Relaxed surfaces of Sr2Hf7O16 (R-3)

Miller indices refer to the conventional cell with roughly a = 6.3 Å, c = 26.6 Å. A slab's termination, or an adsorbate's site, needn't be the most stable one. Unless it was free, the lattice is the bulk crystal's, which may come from another functional.

A (11-23) slab with H2O added as an adsorbate (H2Hf21O49Sr6), relaxed in r2SCAN with the first 45 atoms held:
78
Lattice="9.6202 0 0 2.1128 10.8393 0 0 0 23.3784" pbc="T T F"
O 3.404 1.291 6.508
O 6.372 2.483 6.452
O 7.838 9.785 6.46
O 2.441 10.787 6.615
O 4.909 8.548 6.651
O 1.718 6.744 6.916
O 1.074 3.89 6.979
O 3.994 4.717 6.962
Hf 5.381 0.827 7.196
Sr 8.879 2.03 7.302
Sr 10.308 9.236 7.299
Hf 3.672 6.954 7.416
Hf 2.836 2.997 7.457
Hf 9.73 5.608 7.542
Hf 6.765 8.426 7.525
Hf 5.912 4.145 7.555
Hf 4.055 10.47 7.597
O 7.981 4.456 7.743
O 8.577 7.348 7.707
O 5.696 6.418 7.932
O 1.653 1.556 8.343
O 3.057 8.74 8.294
O 7.019 0.499 8.395
O 4.782 2.504 8.432
O 6.206 10.312 8.415
O 10.091 5.564 9.477
O 3.394 6.575 9.451
O 2.761 3.549 9.567
O 5.818 4.492 9.564
O 6.545 8.1 9.573
O 9.144 1.63 9.971
O 10.657 9.482 10.019
O 3.944 10.41 9.989
Hf 5.446 6.427 10.187
Hf 7.507 0.412 10.439
Hf 1.509 1.777 10.359
Sr 8.22 4.023 10.442
Sr 8.907 7.64 10.436
Hf 2.834 8.616 10.379
Hf 4.673 3.047 10.5
Hf 5.999 9.886 10.52
Hf 2.061 5.236 10.692
O 3.563 1.253 10.889
O 6.47 2.181 10.86
O 7.983 10.033 10.908
O 0.918 3.577 11.282
O 1.625 7.167 11.282
O 4.766 8.096 11.311
O 4.098 5.137 11.438
O 7.081 6.094 11.388
O 1.273 1.337 12.436
O 2.72 9.152 12.429
O 7.981 0.316 12.483
O 5.86 10.103 12.533
O 4.407 2.949 12.591
O 1.811 5.22 12.973
O 8.544 4.309 13.178
O 9.148 7.211 13.151
Hf 3.432 1.19 13.274
Hf 0.715 3.218 13.329
Hf 7.41 6.056 13.323
Hf 1.592 7.512 13.306
Hf 4.676 8.66 13.409
Sr 6.806 2.426 13.54
Hf 3.83 4.728 13.524
Sr 8.24 9.638 13.565
Hf 2.119 10.826 13.67
O 5.816 4.917 13.942
O 3.518 6.963 13.874
O 6.432 7.772 13.906
O 2.533 2.998 14.243
O 5.05 0.893 14.268
O 9.265 1.863 14.407
O 10.761 9.17 14.42
O 4.097 10.374 14.356
H 3.186 3.785 15.838
O 3.561 4.688 15.807
H 4.347 4.748 16.355
